Relaxed structures from a DFT study of these cases:
- a Ga vacancy with added 3 H near the interface of amorphous Al2O3 on amorphous InGaZnO4
- a Ga vacancy near the interface of amorphous Al2O3 on amorphous InGaZnO4

They can include metastable forms and reference structures, such as a clean host or a free molecule. Learned potentials proposed many of the starting structures, and made any amorphous part.

A periodic cell (Al52Ga19H3In20O158Zn20), relaxed in r2SCAN:
272
Lattice="11 0 0 0 11 0 0 0 25.6374" pbc="T T T"
O 7.584 9.483 0.218
O 0.288 9.919 0.238
Ga 8.301 3.754 0.321
In 2.573 3.947 0.501
Zn 6.962 0.254 0.695
Zn 3.565 0.54 0.691
O 5.713 7.181 0.655
Ga 5.696 5.296 1.082
O 8.974 5.329 1.093
In 3.584 7.512 1.08
O 1.397 7.723 1.132
In 9.421 9.094 1.052
O 5.856 3.225 1.177
In 10.956 6.145 1.178
O 3.841 5.385 1.312
O 3.087 2.201 1.642
O 9.085 2.658 1.607
Zn 10.987 2.887 1.649
O 3.354 9.804 1.587
O 0.408 0.967 1.745
Zn 1.478 9.649 1.842
O 0.936 4.463 2.173
O 5.821 0.284 2.344
O 9.646 7.543 2.522
O 8.793 10.604 2.457
Ga 5.802 2.113 2.577
O 6.395 5.547 2.864
Zn 8.444 5.818 2.952
Ga 10.367 0.3 3.095
O 4.307 7.691 3.084
Ga 2.841 2.018 3.438
Zn 8.856 2.87 3.511
O 0.399 9.725 3.484
In 4.276 9.873 3.486
O 1.053 6.707 3.679
O 7.166 2.082 3.82
O 4.593 2.676 3.887
Zn 4.985 4.692 3.972
Ga 1.331 4.865 3.966
Ga 10.74 7.974 3.957
O 2.896 0.347 4.141
In 7.384 10.921 4.142
O 9.36 4.55 4.241
Zn 2.877 7.106 4.258
In 6.038 7.321 4.298
O 1.622 2.997 4.353
O 10.102 1.464 4.491
O 6.032 9.387 4.453
O 3.198 5.176 4.551
O 7.941 6.899 4.979
Zn 1.592 10.176 5.033
O 2.951 8.825 5.103
Ga 5.7 2.42 5.508
O 6.16 4.227 5.527
O 8.786 10.073 5.478
Zn 0.11 2.95 5.652
O 10.671 8.126 5.75
O 6.58 0.895 5.941
O 0.842 4.908 5.882
In 8.283 4.995 5.945
O 5.036 6.805 6.104
In 2.778 4.044 6.372
In 9.774 0.543 6.516
O 4.119 2.326 6.571
In 8.693 8.246 6.593
Zn 0.299 6.541 6.726
O 0.836 10.746 6.729
In 3.869 8.293 6.912
O 9.708 2.629 7.021
Zn 2.715 0.92 7.08
O 1.476 2.529 7.164
O 4.117 10.397 7.292
Zn 5.626 5.358 7.351
O 9.417 6.29 7.35
O 1.74 7.682 7.603
O 7 8.813 7.711
In 6.324 10.833 7.668
O 7.435 4.434 7.765
Ga 0.812 9.292 7.903
O 3.96 4.494 8.04
O 8.407 0.422 8.159
In 8.063 2.568 8.501
O 10.093 9.029 8.55
O 6.046 1.918 8.629
Ga 4.358 2.701 8.55
In 0.23 3.057 8.779
Zn 8.548 5.509 8.994
O 4.178 8.315 9.002
O 3.288 1.163 9.085
O 5.89 6.047 9.23
Ga 3.86 10.208 9.214
O 1.942 9.753 9.369
O 10.94 1.111 9.48
In 6.301 8.092 9.539
O 9.435 3.819 9.633
Zn 2.261 7.594 9.575
O 5.669 10.436 9.773
O 1.662 3.924 9.999
In 9.326 10.996 10.021
Zn 1.632 0.531 10.089
O 8.3 7.072 10.11
Ga 9.95 7.905 10.083
Ga 4.651 5.252 10.306
O 4.491 3.377 10.402
O 0.47 6.954 10.364
Zn 6.051 1.319 10.531
O 8.03 1.572 10.586
O 3.195 6.409 10.771
Ga 2.819 3.038 11.203
O 9.794 9.407 11.23
In 1.175 5.357 11.574
O 2.175 1.405 11.679
In 9.153 2.925 11.714
O 6.074 8.301 11.654
O 3.574 9.348 11.825
Zn 7.383 6.404 11.913
Ga 4.343 7.48 11.944
O 5.4 5.822 12.003
Zn 5.401 10.097 12.227
O 5.357 1.034 12.275
O 10.95 3.676 12.252
O 8.091 4.622 12.395
O 2.773 4.251 12.568
O 10.129 1.045 12.725
O 8.964 7.367 12.909
Ga 0.949 1.26 13.021
Ga 10.024 8.947 12.991
H 9.522 6.591 13.079
Ga 2.478 9.16 13.314
Zn 4.34 4.868 13.434
O 0.731 8.319 13.421
O 3.428 7.382 13.528
O 0.448 5.673 13.588
Ga 5.963 1.978 13.683
O 7.816 2.197 13.758
O 1.587 10.758 13.889
O 5.851 3.78 14.027
Al 0.056 4.011 14.044
Al 7.721 4.093 14.036
H 7.36 9.847 14.026
O 6.425 10.088 14.146
O 0.969 2.509 14.323
O 9.396 9.871 14.446
Al 0.677 7.007 14.629
H 6.039 8.018 14.634
In 9.349 1.077 14.744
O 9.423 3.864 14.835
O 7.418 5.614 15.039
O 3.127 9.23 15.154
O 5.359 1.398 15.39
O 4.132 5.663 15.377
Al 3.64 7.49 15.359
O 5.645 7.601 15.413
O 10.206 7.249 15.56
Al 1.927 10.431 15.64
O 1.986 6.742 15.712
Al 6.235 10.906 15.74
O 3.084 3.37 15.838
Al 5.813 5.654 15.9
O 0.682 4.27 16.046
Al 8.652 6.48 16.032
Al 9.781 8.979 15.953
Al 1.402 2.514 16.068
Al 2.47 5.023 16.092
O 7.901 0.268 16.235
O 2.222 0.986 16.315
O 0.396 9.695 16.349
O 10.523 1.881 16.434
Al 4.611 2.722 16.407
O 8.188 8.226 16.37
Al 9.817 3.58 16.649
O 5.757 4.064 16.811
O 5.545 9.744 16.853
Al 6.545 8.218 17.017
O 8.087 2.798 17.234
O 8.924 5.148 17.192
O 3.927 7.652 17.325
O 6.634 6.376 17.422
Al 7.296 4.302 17.654
O 2.694 10.149 17.701
Al 7.935 1.146 17.783
O 4.292 1.899 17.922
O 2.518 5.205 17.863
Al 4.158 9.303 17.856
Al 2.619 1.04 18.149
O 1.533 2.582 18.063
Al 0.935 9.586 18.077
Al 2.711 6.868 18.363
O 10.32 3.516 18.491
O 1.351 7.946 18.541
O 6.508 0.538 18.642
O 10.189 9.103 18.632
Al 10.894 1.801 18.679
Al 1.163 4.303 18.659
O 0.866 0.214 18.841
O 9.338 0.829 18.788
O 6.788 8.493 18.768
O 0.128 5.745 18.911
Al 9.473 5.039 19.238
Al 7.218 6.765 19.188
Al 10.695 7.441 19.299
O 7.487 4.724 19.359
O 8.953 6.817 19.363
Al 5.12 1.504 19.47
O 4.557 9.338 19.635
Al 9.478 10.317 19.697
Al 6.387 9.969 19.811
O 3.33 0.882 19.895
O 3.449 6.741 19.967
O 1.887 4.243 20.36
O 5.946 6.375 20.366
O 0.456 1.926 20.466
O 5.987 2.794 20.457
O 7.988 10.204 20.544
Al 0.983 0.203 20.734
Al 6.152 4.611 20.805
Al 4.848 7.761 20.754
O 5.565 0.347 20.875
O 2.065 9.754 20.859
O 9.792 4.689 20.962
O 0.122 7.469 21.023
Al 3.757 10.465 20.957
Al 2.957 5.473 21.083
O 10.446 10.392 21.118
Al 1.313 3 21.499
O 6.208 8.774 21.47
O 4.385 4.567 21.645
Al 6.601 1.649 21.826
Al 0.073 5.776 21.837
Al 1.671 8.174 21.791
O 3.623 8.254 22.017
O 1.841 6.282 22.185
Al 7.592 9.614 22.16
O 8.268 2.335 22.257
O 7.194 4.852 22.309
Al 8.874 4.189 22.402
O 1.016 0.478 22.549
O 2.708 2.454 22.51
O 0.464 3.985 22.658
O 3.877 10.931 22.768
Al 4.153 3.37 22.93
Al 10.617 10.251 22.896
O 6.98 0.1 23.017
O 9.066 9.078 23.006
O 5.62 2.4 23.133
O 9.79 5.937 23.101
Al 2.485 0.857 23.323
O 0.775 8.864 23.287
O 5.031 6.433 23.598
Al 4.155 7.904 23.642
Al 6.586 5.758 23.717
Al 9.286 7.461 23.774
Al 5.352 10.824 23.761
Al 8.713 1.727 23.881
O 10.007 0.537 24.199
O 9.321 3.541 24.207
O 7.585 7.164 24.197
Al 0.105 3.944 24.347
O 5.368 9.118 24.26
O 4.067 3.477 24.695
O 2.837 8.044 24.768
O 2.16 0.54 24.982
Al 5.721 2.644 25.029
Al 1.054 8.394 25.021
O 6.7 4.604 25.099
O 5.204 0.813 25.238
O 7.51 1.952 25.186
O 1 5.162 25.221
O 10.275 7.666 25.235
Al 6.569 8.221 25.211
O 0.594 2.583 25.352
Al 0.454 0.751 25.515

A periodic cell (Al52Ga19H3In20O158Zn20), relaxed in r2SCAN:
272
Lattice="11 0 0 0 11 0 0 0 25.6374" pbc="T T T"
O 7.578 9.486 0.216
O 0.285 9.925 0.241
Ga 8.303 3.761 0.313
In 2.571 3.952 0.495
Zn 6.959 0.257 0.694
Zn 3.554 0.55 0.688
O 5.715 7.187 0.659
In 9.417 9.103 1.043
Ga 5.692 5.3 1.073
O 8.975 5.335 1.094
In 3.584 7.519 1.073
O 1.398 7.731 1.136
O 5.841 3.231 1.167
In 10.956 6.152 1.178
O 3.838 5.391 1.308
O 3.079 2.209 1.646
O 9.082 2.668 1.605
Zn 10.985 2.899 1.641
O 3.345 9.821 1.592
O 0.404 0.977 1.743
Zn 1.469 9.656 1.846
O 0.93 4.472 2.178
O 5.82 0.296 2.351
O 8.784 10.623 2.441
O 9.639 7.559 2.519
Ga 5.789 2.128 2.569
O 6.389 5.552 2.857
Zn 8.441 5.831 2.95
Ga 10.356 0.315 3.088
O 4.295 7.703 3.076
Ga 2.833 2.034 3.442
Zn 8.852 2.892 3.506
O 0.388 9.742 3.488
In 4.256 9.887 3.492
O 1.031 6.716 3.683
O 7.155 2.113 3.811
O 4.587 2.696 3.883
Zn 4.973 4.71 3.966
Ga 1.31 4.877 3.975
Ga 10.727 7.992 3.957
In 7.365 10.934 4.112
O 2.885 0.369 4.16
O 9.369 4.564 4.246
Zn 2.859 7.116 4.237
In 6.029 7.332 4.273
O 1.617 3.013 4.364
O 10.095 1.481 4.487
O 6.016 9.399 4.453
O 3.185 5.193 4.55
O 7.937 6.907 4.949
Zn 1.572 10.199 5.048
O 2.923 8.837 5.082
O 8.768 10.081 5.444
Ga 5.716 2.446 5.49
O 6.165 4.256 5.522
Zn 0.121 2.957 5.666
O 10.651 8.142 5.752
O 6.595 0.917 5.919
O 0.834 4.927 5.902
In 8.296 5.019 5.947
O 5.034 6.828 6.084
In 2.781 4.075 6.378
In 9.755 0.547 6.488
In 8.667 8.254 6.548
O 4.136 2.362 6.561
Zn 0.276 6.562 6.746
O 0.798 10.756 6.74
In 3.851 8.313 6.881
O 9.742 2.628 7.044
Zn 2.734 0.949 7.071
O 1.497 2.546 7.177
Zn 5.643 5.378 7.318
O 4.102 10.425 7.253
O 9.383 6.339 7.366
O 1.714 7.71 7.598
In 6.339 10.857 7.638
O 7.012 8.832 7.684
O 7.465 4.449 7.764
Ga 0.788 9.316 7.934
O 3.979 4.529 8.036
O 8.432 0.426 8.156
In 8.096 2.585 8.492
Ga 4.398 2.726 8.522
O 6.084 1.949 8.594
O 10.11 9.068 8.686
In 0.241 3.051 8.796
Zn 8.497 5.598 9.031
O 4.181 8.326 8.955
O 3.314 1.203 9.082
O 5.968 6.071 9.191
Ga 3.872 10.224 9.174
O 1.963 9.784 9.353
Zn 2.277 7.608 9.55
In 6.324 8.123 9.507
O 10.96 1.149 9.592
O 9.447 3.884 9.638
O 5.678 10.48 9.691
O 1.669 3.891 10.044
In 9.365 10.943 10.012
Zn 1.678 0.542 10.105
Ga 4.72 5.281 10.271
O 8.36 7.107 10.278
Ga 10.02 7.943 10.26
O 4.559 3.41 10.365
O 0.519 6.925 10.364
Zn 6.096 1.31 10.492
O 8.077 1.579 10.569
O 3.222 6.396 10.721
Ga 2.927 3.017 11.179
O 9.901 9.449 11.377
O 5.934 8.403 11.512
In 9.066 3.054 11.647
In 1.279 5.35 11.558
O 2.246 1.406 11.702
O 3.493 9.384 11.773
Ga 4.338 7.503 11.881
O 5.41 5.846 11.976
Zn 7.345 6.512 12.086
O 5.314 1.106 12.202
Zn 5.298 10.154 12.224
O 10.956 3.35 12.338
O 8.139 4.72 12.467
O 2.819 4.214 12.56
O 10.181 0.76 12.786
Ga 0.873 1.536 12.884
Ga 10.626 9.89 13.086
O 0.734 8.317 13.316
Ga 2.482 9.108 13.274
Zn 4.381 4.89 13.42
O 0.446 5.574 13.483
O 3.463 7.378 13.481
O 7.529 7.8 13.54
Ga 5.969 1.965 13.643
O 7.845 2.192 13.688
H 8.428 7.971 13.83
O 1.37 10.713 13.785
H 6.902 9.395 13.867
O 5.869 3.763 13.988
O 6.298 10.167 14.036
Al 0.04 3.971 14.11
Al 7.719 4.079 14.066
O 0.96 2.472 14.396
Al 0.629 6.974 14.469
H 6.365 7.644 14.636
O 9.499 9.908 14.557
In 9.278 1.072 14.826
O 9.409 3.81 14.874
O 3.102 9.255 15.089
O 7.403 5.491 15.169
O 5.337 1.4 15.347
Al 3.64 7.487 15.312
O 4.114 5.653 15.359
O 10.155 7.188 15.402
O 5.722 7.529 15.419
O 1.948 6.727 15.576
Al 1.858 10.416 15.561
Al 6.183 10.872 15.665
O 3.066 3.36 15.85
O 0.661 4.266 16.031
Al 5.773 5.657 15.965
Al 8.662 6.427 16.04
Al 9.829 8.902 15.958
Al 1.411 2.495 16.112
Al 2.441 5.029 16.053
O 7.814 0.293 16.229
O 2.195 0.932 16.294
Al 4.596 2.703 16.404
O 0.448 9.595 16.359
O 10.509 1.864 16.494
O 8.253 8.167 16.453
Al 9.796 3.562 16.692
O 5.71 4.051 16.85
O 5.556 9.709 16.822
Al 6.574 8.192 17.008
O 8.952 5.144 17.242
O 8.066 2.804 17.253
O 3.895 7.645 17.274
O 6.627 6.337 17.487
Al 7.274 4.324 17.66
O 2.722 10.134 17.746
Al 7.888 1.14 17.79
O 2.483 5.214 17.826
Al 4.182 9.282 17.848
O 4.28 1.851 17.908
Al 2.617 0.995 18.146
O 1.54 2.563 18.05
Al 0.971 9.559 18.09
Al 2.721 6.856 18.36
O 10.331 3.503 18.509
O 1.361 7.919 18.569
O 10.209 9.085 18.639
O 6.483 0.517 18.663
Al 10.88 1.775 18.652
Al 1.16 4.29 18.663
O 0.861 0.198 18.828
O 9.313 0.807 18.773
O 6.777 8.484 18.769
O 0.128 5.732 18.947
Al 7.223 6.766 19.215
Al 9.467 5.028 19.254
Al 10.695 7.431 19.323
O 7.492 4.7 19.382
O 8.954 6.811 19.402
Al 5.098 1.486 19.475
O 4.559 9.317 19.637
Al 9.474 10.301 19.687
Al 6.382 9.96 19.817
O 3.317 0.871 19.907
O 3.477 6.714 19.951
O 1.911 4.22 20.347
O 5.959 6.367 20.395
O 0.456 1.916 20.45
O 5.972 2.777 20.459
O 7.987 10.19 20.544
Al 0.98 0.197 20.725
Al 6.159 4.596 20.807
Al 4.855 7.75 20.757
O 5.552 0.331 20.89
O 2.057 9.742 20.857
O 9.791 4.674 20.978
O 0.109 7.468 21.048
Al 3.75 10.447 20.959
Al 2.965 5.459 21.074
O 10.441 10.391 21.111
Al 1.317 2.986 21.487
O 6.208 8.765 21.481
O 4.391 4.561 21.651
Al 6.592 1.636 21.824
Al 0.072 5.765 21.842
Al 1.665 8.168 21.794
O 3.62 8.244 22.011
O 1.846 6.273 22.167
Al 7.594 9.607 22.163
O 8.259 2.324 22.256
O 7.191 4.838 22.318
Al 8.864 4.17 22.404
O 1.01 0.476 22.543
O 2.712 2.442 22.503
O 0.485 3.98 22.654
O 3.868 10.914 22.775
Al 4.151 3.359 22.927
Al 10.616 10.248 22.889
O 6.984 0.095 23.023
O 9.07 9.075 23.009
O 5.615 2.385 23.135
O 9.802 5.926 23.119
Al 2.48 0.849 23.318
O 0.778 8.867 23.29
O 5.031 6.435 23.609
Al 4.153 7.906 23.639
Al 6.586 5.758 23.715
Al 9.291 7.457 23.773
Al 5.348 10.823 23.759
Al 8.703 1.715 23.879
O 10.004 0.534 24.199
O 9.32 3.532 24.201
O 7.588 7.165 24.194
Al 0.104 3.951 24.338
O 5.364 9.117 24.261
O 4.065 3.476 24.691
O 2.835 8.048 24.767
O 2.152 0.544 24.979
Al 5.716 2.638 25.026
Al 1.053 8.402 25.023
O 6.705 4.61 25.101
O 5.199 0.809 25.241
O 7.505 1.952 25.187
O 0.998 5.165 25.222
O 10.277 7.671 25.237
Al 6.568 8.22 25.206
O 0.591 2.59 25.349
Al 0.448 0.757 25.511

A periodic cell (Al52Ga19H3In20O158Zn20, charge +1, net moment 1 μB), relaxed in r2SCAN:
272
Lattice="11 0 0 0 11 0 0 0 25.6374" pbc="T T T"
O 7.577 9.489 0.217
O 0.278 9.926 0.245
Ga 8.293 3.756 0.319
In 2.567 3.95 0.509
Zn 6.947 0.258 0.685
Zn 3.546 0.542 0.684
O 5.707 7.188 0.671
Ga 5.688 5.299 1.084
O 8.972 5.33 1.097
In 3.572 7.513 1.081
O 1.387 7.728 1.137
In 9.412 9.094 1.057
O 5.847 3.229 1.174
In 10.953 6.145 1.177
O 3.834 5.389 1.319
O 3.085 2.199 1.65
O 9.079 2.66 1.605
Zn 10.982 2.895 1.647
O 3.347 9.811 1.592
O 0.409 0.974 1.747
Zn 1.469 9.65 1.851
O 0.936 4.467 2.181
O 5.831 0.289 2.353
O 9.651 7.546 2.529
O 8.798 10.61 2.456
Ga 5.796 2.121 2.574
O 6.388 5.54 2.871
Zn 8.448 5.816 2.959
Ga 10.374 0.298 3.096
O 4.291 7.691 3.088
Ga 2.842 2.015 3.447
Zn 8.857 2.87 3.51
O 0.407 9.728 3.506
In 4.267 9.871 3.494
O 1.048 6.702 3.704
O 7.156 2.101 3.83
O 4.595 2.681 3.895
Zn 4.981 4.69 3.984
Ga 1.328 4.862 3.985
Ga 10.741 7.977 3.968
In 7.375 10.914 4.116
O 2.9 0.351 4.17
O 9.38 4.543 4.247
Zn 2.869 7.106 4.268
In 6.032 7.312 4.282
O 1.627 2.999 4.363
O 10.106 1.463 4.495
O 6.027 9.377 4.454
O 3.2 5.179 4.58
O 7.941 6.877 4.958
O 2.955 8.822 5.122
Zn 1.597 10.176 5.066
O 8.779 10.049 5.445
Ga 5.734 2.414 5.494
O 6.178 4.231 5.546
Zn 0.145 2.928 5.67
O 10.66 8.111 5.769
O 6.6 0.879 5.932
O 0.853 4.899 5.923
In 8.317 4.991 5.953
O 5.066 6.805 6.116
In 2.802 4.05 6.403
In 9.775 0.516 6.478
In 8.67 8.221 6.545
O 4.161 2.335 6.584
Zn 0.293 6.536 6.758
O 0.818 10.722 6.763
In 3.881 8.284 6.92
O 9.762 2.601 7.05
Zn 2.771 0.909 7.102
O 1.525 2.504 7.183
Zn 5.678 5.352 7.334
O 4.138 10.383 7.317
O 9.394 6.306 7.381
O 1.739 7.682 7.62
O 7.047 8.789 7.729
In 6.357 10.807 7.653
O 7.479 4.417 7.775
Ga 0.815 9.287 7.961
O 8.451 0.394 8.139
O 4.021 4.5 8.064
In 8.11 2.541 8.499
Ga 4.43 2.685 8.537
O 6.104 1.884 8.624
O 10.139 9.047 8.727
In 0.248 3.019 8.785
Zn 8.524 5.554 9.046
O 4.223 8.277 9.006
O 3.353 1.161 9.114
O 6.003 6.039 9.225
Ga 3.906 10.17 9.25
O 1.988 9.746 9.389
O 10.97 1.129 9.619
O 9.453 3.834 9.646
Zn 2.299 7.564 9.566
In 6.372 8.093 9.57
O 5.735 10.39 9.747
O 1.687 3.878 10.01
In 9.382 10.892 9.981
Zn 1.695 0.525 10.099
Ga 4.726 5.238 10.267
O 8.387 7.05 10.315
Ga 10.035 7.918 10.295
O 4.583 3.369 10.383
O 0.534 6.903 10.367
Zn 6.118 1.254 10.518
O 8.091 1.507 10.571
O 3.248 6.362 10.736
Ga 2.928 3.004 11.152
O 9.845 9.425 11.41
In 1.245 5.308 11.546
O 2.259 1.401 11.697
In 9.097 2.952 11.657
O 6.082 8.28 11.658
O 3.603 9.354 11.753
Ga 4.374 7.451 11.905
O 5.411 5.784 12.003
Zn 7.382 6.367 12.096
O 5.343 0.976 12.221
O 10.981 3.393 12.304
Zn 5.434 10.052 12.26
O 8.038 4.54 12.432
O 2.798 4.192 12.547
O 10.18 0.807 12.778
Ga 0.888 1.558 12.873
Ga 10.633 9.925 13.074
Ga 2.514 9.136 13.231
O 0.76 8.362 13.267
Zn 4.358 4.818 13.432
O 0.438 5.612 13.47
O 3.458 7.401 13.476
H 8.549 8.006 13.582
Ga 5.934 1.845 13.678
O 1.375 10.746 13.748
O 7.803 2.109 13.769
O 8.126 7.164 13.779
O 5.78 3.639 13.957
H 7.354 9.902 14.035
Al 0.02 4.008 14.086
Al 7.627 3.974 14.065
O 6.433 10.194 14.144
O 0.903 2.483 14.393
Al 0.635 7.029 14.436
O 9.438 9.922 14.506
H 6.181 7.711 14.612
O 9.378 3.848 14.809
In 9.312 1.108 14.87
O 3.093 9.294 15.061
O 7.237 5.34 15.204
O 4.06 5.658 15.33
Al 3.599 7.514 15.304
O 5.301 1.379 15.409
O 10.237 7.267 15.441
O 5.648 7.553 15.411
Al 1.847 10.457 15.528
Al 8.603 6.506 15.588
O 1.932 6.766 15.563
O 3.025 3.385 15.844
Al 6.212 10.915 15.781
Al 9.795 8.929 15.947
O 0.627 4.307 15.99
Al 2.394 5.058 16.032
Al 5.671 5.664 16.013
Al 1.375 2.529 16.106
O 7.857 0.32 16.291
O 2.161 0.966 16.286
O 8.197 8.184 16.337
O 0.405 9.689 16.321
Al 4.558 2.729 16.412
O 10.49 1.94 16.512
Al 9.777 3.688 16.643
O 5.542 9.709 16.846
O 5.641 4.071 16.901
Al 6.581 8.203 17.006
O 8.929 5.285 17.08
O 8.06 2.891 17.206
O 3.842 7.674 17.252
Al 7.292 4.452 17.537
O 6.512 6.385 17.496
O 2.696 10.164 17.739
Al 7.884 1.248 17.805
O 2.419 5.255 17.808
Al 4.15 9.3 17.841
O 4.232 1.875 17.912
O 1.511 2.605 18.045
Al 0.933 9.616 18.044
Al 2.584 1.027 18.138
Al 2.666 6.897 18.334
O 10.312 3.598 18.474
O 1.3 7.964 18.523
O 6.468 0.582 18.638
Al 10.852 1.841 18.628
O 10.158 9.147 18.597
Al 1.141 4.316 18.674
O 0.83 0.241 18.809
O 9.291 0.9 18.803
O 6.806 8.522 18.763
O 0.129 5.772 19.054
Al 7.202 6.786 19.189
O 7.497 4.765 19.31
Al 9.425 5.066 19.259
Al 10.647 7.491 19.261
O 8.943 6.853 19.418
Al 5.079 1.538 19.459
O 4.55 9.347 19.625
Al 9.454 10.368 19.672
Al 6.376 9.997 19.792
O 3.271 0.918 19.913
O 3.445 6.754 19.917
O 1.908 4.228 20.339
O 0.429 1.954 20.437
O 5.966 2.817 20.45
O 5.94 6.396 20.383
O 7.971 10.249 20.541
Al 0.981 0.231 20.699
Al 4.841 7.781 20.742
Al 6.146 4.628 20.78
O 2.067 9.771 20.85
O 5.527 0.37 20.863
Al 3.753 10.506 20.939
O 9.744 4.668 20.978
Al 2.958 5.482 21.028
O 0.106 7.509 21.017
O 10.451 10.385 21.084
Al 1.316 2.994 21.486
O 6.189 8.8 21.466
O 4.364 4.593 21.643
Al 6.569 1.659 21.818
Al 0.021 5.736 21.83
Al 1.692 8.234 21.803
O 3.605 8.218 22.02
O 1.778 6.317 22.077
Al 7.579 9.631 22.148
O 8.24 2.329 22.252
O 7.165 4.853 22.305
Al 8.818 4.154 22.401
O 1.002 0.506 22.519
O 2.706 2.462 22.508
O 0.492 4.014 22.644
O 3.86 10.923 22.764
Al 4.141 3.391 22.93
Al 10.607 10.273 22.873
O 6.958 0.109 23.013
O 9.06 9.088 22.983
O 5.603 2.413 23.131
O 9.78 5.964 23.094
Al 2.472 0.862 23.311
O 0.77 8.888 23.278
O 5.011 6.426 23.628
Al 6.573 5.763 23.719
Al 4.148 7.903 23.651
Al 9.267 7.479 23.775
Al 5.334 10.823 23.76
Al 8.693 1.717 23.875
O 9.997 0.538 24.184
O 9.315 3.541 24.183
O 7.569 7.175 24.195
Al 0.101 3.945 24.333
O 5.352 9.119 24.267
O 4.056 3.488 24.697
O 2.815 8.039 24.761
O 2.144 0.539 24.969
Al 5.707 2.648 25.026
Al 1.038 8.408 25.024
O 6.7 4.611 25.101
O 5.19 0.817 25.236
O 7.5 1.957 25.183
O 0.993 5.162 25.216
O 10.267 7.678 25.23
Al 6.557 8.226 25.218
O 0.579 2.585 25.346
Al 0.443 0.754 25.515
